Relaxed structures: Pm-3m RbCaF3(100) on Cmce Ba2PdF6(100)

2 cells of RbCaF3(100) on 1 of Ba2PdF6(100), with [01-1] along [001]; the film is strained by −2.1% and −2.2% in the plane and +1.0% along its normal. The learned potential PET-MAD placed the film on the substrate, for up to three pairs of terminations. DFT then relaxed up to 6 Å on each side of the interface, with the rest of the substrate held and the rest of the film rigid, and the same atoms of each slab alone.

The interface (12 Ba, 10 Ca, 66 F, 6 Pd and 10 Rb atoms), relaxed in r2SCAN+rVV10:
104
Lattice="6.1398 0 0 0 6.141 0 0 0 60.48" pbc="T T F"
F 1.495 1.486 6.859
F 4.655 4.646 6.864
Ba 0.005 3.067 8.082
Ba 3.072 6.137 8.081
F 5.14 1 9.428
F 1.003 5.144 9.423
F 2.086 2.078 9.486
F 4.071 4.059 9.492
Pd 0.001 0 10.837
Pd 3.074 3.067 10.866
F 5.154 0.982 12.252
F 2.084 2.089 12.252
F 4.056 4.052 12.252
F 0.986 5.159 12.252
Ba 3.07 0 13.581
Ba 0 3.071 13.581
F 1.535 1.502 15.111
F 4.605 1.568 15.111
F 1.535 4.573 15.111
F 4.605 4.639 15.111
Ba 0 0 16.64
Ba 3.07 3.071 16.64
F 4.056 0.982 17.97
F 0.986 2.089 17.97
F 5.154 4.052 17.97
F 2.084 5.159 17.97
Pd 3.07 0 19.373
Pd 0 3.071 19.373
F 4.056 0.982 20.777
F 0.986 2.089 20.777
F 5.154 4.052 20.777
F 2.084 5.159 20.777
Ba 0 0 22.106
Ba 3.07 3.071 22.106
F 1.535 1.502 23.636
F 4.605 1.568 23.636
F 1.535 4.573 23.636
F 4.605 4.639 23.636
Ba 3.07 0 25.165
Ba 0 3.071 25.165
F 5.164 0.97 26.481
F 2.083 2.077 26.515
F 4.038 4.035 26.48
F 0.98 5.152 26.517
Pd 0.01 0.029 27.904
Pd 3.044 3.1 27.904
F 5.158 1.09 29.246
F 4.028 4.165 29.247
F 2.008 2.128 29.297
F 1.038 5.195 29.3
Ba 3.056 0.086 30.638
Ba 6.127 3.155 30.637
F 3.88 2.38 31.492
F 5.301 5.447 31.492
F 1.315 1.494 32.727
F 1.724 4.565 32.727
Ca 3.074 2.839 33.45
Ca 6.104 5.908 33.45
F 4.447 1.146 33.988
F 4.73 4.218 33.99
F 2.72 2.811 35.671
F 0.316 5.883 35.672
Rb 6.073 2.704 35.811
Rb 3.104 5.777 35.813
F 1.518 1.212 37.911
F 4.588 1.212 37.911
Ca 3.053 2.747 37.911
F 1.518 4.282 37.911
F 4.588 4.282 37.911
Ca 6.123 5.818 37.911
F 3.053 2.747 40.153
Rb 6.123 2.747 40.153
Rb 3.053 5.818 40.153
F 6.123 5.818 40.153
F 1.518 1.212 42.394
F 4.588 1.212 42.394
Ca 3.053 2.747 42.394
F 1.518 4.282 42.394
F 4.588 4.282 42.394
Ca 6.123 5.818 42.394
F 3.053 2.747 44.636
Rb 6.123 2.747 44.636
Rb 3.053 5.818 44.636
F 6.123 5.818 44.636
F 1.518 1.212 46.877
F 4.588 1.212 46.877
Ca 3.053 2.747 46.877
F 1.518 4.282 46.877
F 4.588 4.282 46.877
Ca 6.123 5.818 46.877
Rb 6.12 2.745 49.089
F 3.057 2.75 49.111
Rb 3.05 5.815 49.089
F 6.127 5.821 49.111
F 1.517 1.212 51.327
F 4.583 1.207 51.333
F 1.513 4.277 51.333
F 4.587 4.282 51.327
Ca 3.051 2.746 51.36
Ca 6.121 5.816 51.36
Rb 6.127 2.749 53.407
Rb 3.057 5.82 53.407
F 3.061 2.752 53.584
F 6.13 5.822 53.584

The strained slab of Pm-3m RbCaF3(100) alone (10 Ca, 30 F and 10 Rb atoms), relaxed in r2SCAN+rVV10:
50
Lattice="6.1398 0 0 0 6.141 0 0 0 33.6" pbc="T T F"
F 4.404 1.018 6.754
F 1.337 1.367 6.782
Ca 3.046 2.729 6.776
F 4.753 4.092 6.788
F 1.681 4.436 6.771
Ca 6.115 5.801 6.776
F 3.047 2.724 8.96
Rb 6.124 2.731 8.959
Rb 3.047 5.806 8.956
F 6.114 5.808 8.96
F 1.516 1.198 11.199
F 4.585 1.198 11.199
Ca 3.05 2.733 11.199
F 1.516 4.268 11.199
F 4.585 4.268 11.199
Ca 6.12 5.804 11.199
F 3.05 2.733 13.44
Rb 6.12 2.733 13.44
Rb 3.05 5.804 13.44
F 6.12 5.804 13.44
F 1.516 1.198 15.682
F 4.585 1.198 15.682
Ca 3.05 2.733 15.682
F 1.516 4.268 15.682
F 4.585 4.268 15.682
Ca 6.12 5.804 15.682
F 3.05 2.733 17.923
Rb 6.12 2.733 17.923
Rb 3.05 5.804 17.923
F 6.12 5.804 17.923
F 1.516 1.198 20.165
F 4.585 1.198 20.165
Ca 3.05 2.733 20.165
F 1.516 4.268 20.165
F 4.585 4.268 20.165
Ca 6.12 5.804 20.165
F 3.054 2.736 22.398
Rb 6.117 2.731 22.377
Rb 3.047 5.801 22.377
F 6.124 5.806 22.398
F 1.514 1.198 24.615
F 4.58 1.193 24.62
Ca 3.049 2.732 24.648
F 1.51 4.263 24.62
F 4.584 4.268 24.615
Ca 6.119 5.802 24.648
Rb 6.124 2.735 26.694
Rb 3.054 5.806 26.694
F 3.058 2.738 26.872
F 6.128 5.808 26.872

The interface (12 Ba, 10 Ca, 66 F, 6 Pd and 10 Rb atoms), relaxed in r2SCAN+rVV10:
104
Lattice="6.1398 0 0 0 6.141 0 0 0 60.48" pbc="T T F"
F 1.495 1.486 6.94
F 4.655 4.646 6.944
Ba 0.005 3.067 8.163
Ba 3.072 6.137 8.162
F 5.14 1 9.509
F 1.003 5.144 9.503
F 2.086 2.078 9.566
F 4.071 4.059 9.572
Pd 0.001 0 10.917
Pd 3.074 3.067 10.947
F 5.154 0.982 12.332
F 2.084 2.089 12.332
F 4.056 4.052 12.332
F 0.986 5.159 12.332
Ba 3.07 0 13.662
Ba 0 3.071 13.662
F 1.535 1.502 15.191
F 4.605 1.568 15.191
F 1.535 4.573 15.191
F 4.605 4.639 15.191
Ba 0 0 16.72
Ba 3.07 3.071 16.72
F 4.056 0.982 18.05
F 0.986 2.089 18.05
F 5.154 4.052 18.05
F 2.084 5.159 18.05
Pd 3.07 0 19.453
Pd 0 3.071 19.453
F 4.056 0.982 20.857
F 0.986 2.089 20.857
F 5.154 4.052 20.857
F 2.084 5.159 20.857
Ba 0 0 22.187
Ba 3.07 3.071 22.187
F 1.535 1.502 23.716
F 4.605 1.568 23.716
F 1.535 4.573 23.716
F 4.605 4.639 23.716
Ba 3.07 0 25.245
Ba 0 3.071 25.245
F 2.368 2.37 26.265
F 5.17 0.996 26.578
F 0.988 5.184 26.575
F 4.272 4.27 26.819
Pd 3.111 3.117 27.938
Pd 0.062 0.07 27.977
F 1.943 1.953 28.997
F 5.232 1.17 29.322
F 1.164 5.242 29.32
F 3.827 3.837 29.648
Ba 3.204 0.143 30.635
Ba 0.133 3.215 30.633
F 5.42 5.429 31.455
F 1.975 1.986 31.797
F 6.01 3.147 33.367
F 3.14 6.021 33.367
Rb 0.238 0.245 33.656
Rb 3.244 3.251 33.718
Ca 3.189 0.111 35.627
F 1.774 1.78 35.64
Ca 0.105 3.196 35.626
F 4.812 1.555 35.686
F 1.55 4.817 35.684
F 4.638 4.645 35.832
Rb 0.103 0.108 37.915
F 3.134 0.142 37.867
F 0.136 3.142 37.867
Rb 3.167 3.174 37.924
Ca 3.169 0.106 40.099
F 1.635 1.641 40.099
F 4.704 1.641 40.099
Ca 0.1 3.176 40.099
F 1.635 4.712 40.099
F 4.704 4.712 40.099
Rb 0.1 0.106 42.34
F 3.169 0.106 42.34
F 0.1 3.176 42.34
Rb 3.169 3.176 42.34
Ca 3.169 0.106 44.582
F 1.635 1.641 44.582
F 4.704 1.641 44.582
Ca 0.1 3.176 44.582
F 1.635 4.712 44.582
F 4.704 4.712 44.582
Rb 0.1 0.106 46.823
F 3.169 0.106 46.823
F 0.1 3.176 46.823
Rb 3.169 3.176 46.823
Ca 3.169 0.106 49.064
F 1.635 1.641 49.064
F 4.704 1.641 49.064
Ca 0.1 3.176 49.064
F 1.635 4.712 49.064
F 4.704 4.712 49.064
Rb 0.1 0.108 51.323
F 3.173 0.108 51.303
F 0.103 3.178 51.303
Rb 3.17 3.178 51.323
Ca 3.17 0.105 53.483
F 1.632 1.637 53.512
F 4.703 1.643 53.49
Ca 0.1 3.176 53.483
F 1.633 4.713 53.49
F 4.702 4.708 53.512

The strained slab of Pm-3m RbCaF3(100) alone (10 Ca, 30 F and 10 Rb atoms), relaxed in r2SCAN+rVV10:
50
Lattice="6.1398 0 0 0 6.141 0 0 0 33.6" pbc="T T F"
F 3.178 0.087 6.745
F 0.084 3.191 6.745
Rb 0.092 0.097 6.826
Rb 3.177 3.185 6.823
Ca 3.166 0.104 8.967
F 5.02 1.321 8.999
F 1.95 1.958 8.987
Ca 0.097 3.175 8.968
F 4.382 4.391 9.013
F 1.313 5.029 9.005
F 3.163 0.114 11.22
F 0.102 3.167 11.22
Rb 0.094 0.107 11.295
Rb 3.16 3.17 11.29
Ca 3.166 0.104 13.458
F 1.631 1.64 13.458
F 4.7 1.64 13.458
Ca 0.096 3.175 13.458
F 1.631 4.71 13.458
F 4.7 4.71 13.458
Rb 0.096 0.104 15.699
F 3.166 0.104 15.699
F 0.096 3.175 15.699
Rb 3.166 3.175 15.699
Ca 3.166 0.104 17.941
F 1.631 1.64 17.941
F 4.7 1.64 17.941
Ca 0.096 3.175 17.941
F 1.631 4.71 17.941
F 4.7 4.71 17.941
Rb 0.096 0.104 20.182
F 3.166 0.104 20.182
F 0.096 3.175 20.182
Rb 3.166 3.175 20.182
Ca 3.166 0.104 22.424
F 1.631 1.64 22.424
F 4.7 1.64 22.424
Ca 0.096 3.175 22.424
F 1.631 4.71 22.424
F 4.7 4.71 22.424
Rb 0.096 0.106 24.682
F 3.169 0.106 24.662
F 0.099 3.177 24.662
Rb 3.166 3.177 24.682
Ca 3.166 0.104 26.842
F 4.699 1.641 26.849
Ca 0.097 3.174 26.842
F 1.629 4.712 26.849
F 1.628 1.636 26.871
F 4.698 4.706 26.871
